Relaxed crystal structures

TaTe2 (P63/mmc), no spin, relaxed in r2SCAN+rVV10:
{"group": "P6_3/mmc", "cell": {"a": 3.691, "c": 13.756}, "sites": [["Ta", "2b", 0, 0, 0.25], ["Te", "4f", "1/3", "2/3", 0.1187]]}

TaTe2 (Pmma), no spin, relaxed in r2SCAN+rVV10:
{"group": "Pmma", "cell": {"a": 13.759, "b": 3.685, "c": 6.404}, "sites": [["Ta", "2e", 0.25, 0, 0.0131], ["Ta", "2f", 0.25, 0.5, 0.4807], ["Te", "4i", 0.1146, 0, 0.3318], ["Te", "4j", 0.1229, 0.5, 0.8285]]}

RhTi3Te5 (R3m), relaxed in r2SCAN+rVV10:
{"group": "R3m", "cell": {"a": 3.891, "c": 49.058}, "sites": [["Te", "3a", "1/3", "2/3", 0], ["Ti", "3a", 0, 0, 0.0329], ["Te", "3a", "2/3", "1/3", 0.0676], ["Rh", "3a", 0, 0, 0.0971], ["Te", "3a", "1/3", "2/3", 0.1278], ["Ti", "3a", 0, 0, 0.1612], ["Te", "3a", "2/3", "1/3", 0.1963], ["Ti", "3a", 0, 0, 0.2331], ["Te", "3a", "1/3", "2/3", 0.2655]]}

TiMoTe4 (Pmma), relaxed in r2SCAN+rVV10:
{"group": "Pmma", "cell": {"a": 13.377, "b": 3.637, "c": 6.411}, "sites": [["Mo", "2e", 0.25, 0, 0.0003], ["Ti", "2f", 0.25, 0.5, 0.5051], ["Te", "4i", 0.1191, 0, 0.3349], ["Te", "4j", 0.1188, 0.5, 0.8414]]}

TiTe2 (P63/mmc), no spin, relaxed in r2SCAN+rVV10:
{"group": "P6_3/mmc", "cell": {"a": 3.76, "c": 13.428}, "sites": [["Ti", "2b", 0, 0, 0.25], ["Te", "4f", "1/3", "2/3", 0.1198]]}

TaTe2 (Cm), relaxed in r2SCAN+rVV10:
{"group": "Cm", "cell": {"a": 19.111, "b": 3.685, "c": 8.182, "beta": 121.16}, "sites": [["Ta", "2a", 0, 0, 0], ["Ta", "2a", 0.3416, 0, 0.0001], ["Ta", "2a", 0.6634, 0, 0.0007], ["Te", "2a", 0.1695, 0, 0.2621], ["Te", "2a", 0.0535, 0, 0.738], ["Te", "2a", 0.5064, 0, 0.2655], ["Te", "2a", 0.3885, 0, 0.7336], ["Te", "2a", 0.8342, 0, 0.2498], ["Te", "2a", 0.7233, 0, 0.7498]]}

TaTe2 (R3m), relaxed in r2SCAN+rVV10:
{"group": "R3m", "cell": {"a": 7.372, "c": 20.93}, "sites": [["Ta", "3a", 0, 0, 0], ["Ta", "9b", 0.4901, 0.5099, -0.0003], ["Te", "3a", "2/3", "1/3", 0.0813], ["Te", "3a", "2/3", "1/3", 0.9175], ["Te", "9b", 0.166, 0.834, 0.0878], ["Te", "9b", 0.1655, 0.8345, 0.9114]]}

NbMoTe (P4/nmm), relaxed in r2SCAN+rVV10:
{"group": "P4/nmm", "origin": 2, "cell": {"a": 3.37, "c": 10.958}, "sites": [["Mo", "2c", 0.25, 0.25, 0.0689], ["Nb", "2c", 0.25, 0.25, 0.7968], ["Te", "2c", 0.25, 0.25, 0.3493]]}

NbTe2 (P2/m), relaxed in r2SCAN+rVV10:
{"group": "P2/m", "cell": {"a": 12.725, "b": 3.701, "c": 9.479, "beta": 132.98}, "sites": [["Nb", "1a", 0, 0, 0], ["Nb", "1d", 0.5, 0, 0], ["Nb", "2n", 0.2315, 0.5, 1.003], ["Te", "2n", 0.2154, 0.5, 0.274], ["Te", "2m", 0.0279, 0, 0.7303], ["Te", "2m", 0.4578, 0, 0.2541], ["Te", "2n", 0.2837, 0.5, 0.748]]}
